Relaxed surfaces of W2AlGeSi2 (P4mm)

Miller indices refer to the conventional cell with roughly a = 3.2 Å, c = 8.1 Å. A slab's termination, or an adsorbate's site, needn't be the most stable one. Unless it was free, the lattice is the bulk crystal's, which may come from another functional.

A (001) slab (2 Al, 2 Ge, 4 Si and 4 W atoms), relaxed in RPBE with the first 6 atoms held:
12
Lattice="3.2714 0 0 0 3.2714 0 0 0 29.7809" pbc="T T F"
Ge 0 0 6.155
W 1.636 1.636 7.619
Si 0 0 8.873
Si 1.636 1.636 10.234
W 0 0 11.465
Al 1.636 1.636 12.928
Ge 0 0 14.357
W 1.636 1.636 15.806
Si 0 0 17.096
Si 1.636 1.636 18.44
W 0 0 19.684
Al 1.636 1.636 21.071

A (001) slab with C added as an adsorbate (8 Al, 1 C, 8 Ge, 16 Si and 16 W atoms), relaxed in RPBE with the first 24 atoms held:
49
Lattice="6.5428 0 0 0 6.5428 0 0 0 29.7809" pbc="T T F"
Ge 0 0 6.155
Ge 3.271 0 6.155
Ge 0 3.271 6.155
Ge 3.271 3.271 6.155
W 1.636 1.636 7.619
W 4.907 1.636 7.619
W 1.636 4.907 7.619
W 4.907 4.907 7.619
Si 0 0 8.873
Si 3.271 0 8.873
Si 0 3.271 8.873
Si 3.271 3.271 8.873
Si 1.636 1.636 10.234
Si 4.907 1.636 10.234
Si 1.636 4.907 10.234
Si 4.907 4.907 10.234
W 0 0 11.465
W 3.271 0 11.465
W 0 3.271 11.465
W 3.271 3.271 11.465
Al 1.636 1.636 12.928
Al 4.907 1.636 12.928
Al 1.636 4.907 12.928
Al 4.907 4.907 12.928
Ge 0.001 0 14.358
Ge 3.27 0 14.358
Ge 0.001 3.271 14.357
Ge 3.27 3.271 14.357
W 1.636 1.631 15.808
W 4.907 1.629 15.81
W 1.636 4.912 15.808
W 4.907 4.914 15.81
Si 0.016 0 17.109
Si 3.255 0 17.109
Si 0.005 3.271 17.093
Si 3.266 3.271 17.093
Si 4.907 1.622 18.436
Si 4.907 4.921 18.436
Si 1.636 1.67 18.46
Si 1.636 4.873 18.46
W 3.287 3.271 19.663
W 6.527 3.271 19.663
W 0.047 0 19.75
W 3.224 0 19.75
Al 4.907 1.72 21.043
Al 4.907 4.823 21.043
C 1.636 0 21.308
Al 1.636 1.898 21.271
Al 1.636 4.645 21.271

A (001) slab with O added as an adsorbate (8 Al, 8 Ge, 1 O, 16 Si and 16 W atoms), relaxed in RPBE with the first 24 atoms held:
49
Lattice="6.5428 0 0 0 6.5428 0 0 0 29.7809" pbc="T T F"
Ge 0 0 6.155
Ge 3.271 0 6.155
Ge 0 3.271 6.155
Ge 3.271 3.271 6.155
W 1.636 1.636 7.619
W 4.907 1.636 7.619
W 1.636 4.907 7.619
W 4.907 4.907 7.619
Si 0 0 8.873
Si 3.271 0 8.873
Si 0 3.271 8.873
Si 3.271 3.271 8.873
Si 1.636 1.636 10.234
Si 4.907 1.636 10.234
Si 1.636 4.907 10.234
Si 4.907 4.907 10.234
W 0 0 11.465
W 3.271 0 11.465
W 0 3.271 11.465
W 3.271 3.271 11.465
Al 1.636 1.636 12.928
Al 4.907 1.636 12.928
Al 1.636 4.907 12.928
Al 4.907 4.907 12.928
Ge 0 0.001 14.36
Ge 0 3.27 14.36
Ge 3.271 3.272 14.355
Ge 3.271 6.542 14.355
W 1.653 1.636 15.805
W 4.89 1.636 15.805
W 1.64 4.907 15.814
W 4.902 4.907 15.814
Si 3.271 0 17.102
Si 0 3.273 17.093
Si 3.271 3.271 17.102
Si 0 6.541 17.093
Si 1.618 1.636 18.427
Si 4.925 1.636 18.427
Si 1.668 4.907 18.449
Si 4.875 4.907 18.449
W 3.271 0.006 19.719
W 0 3.294 19.654
W 3.271 3.265 19.719
W 0 6.52 19.654
Al 1.662 1.636 21.046
Al 4.881 1.636 21.046
Al 1.829 4.907 21.198
Al 4.714 4.907 21.198
O 0 4.907 21.422
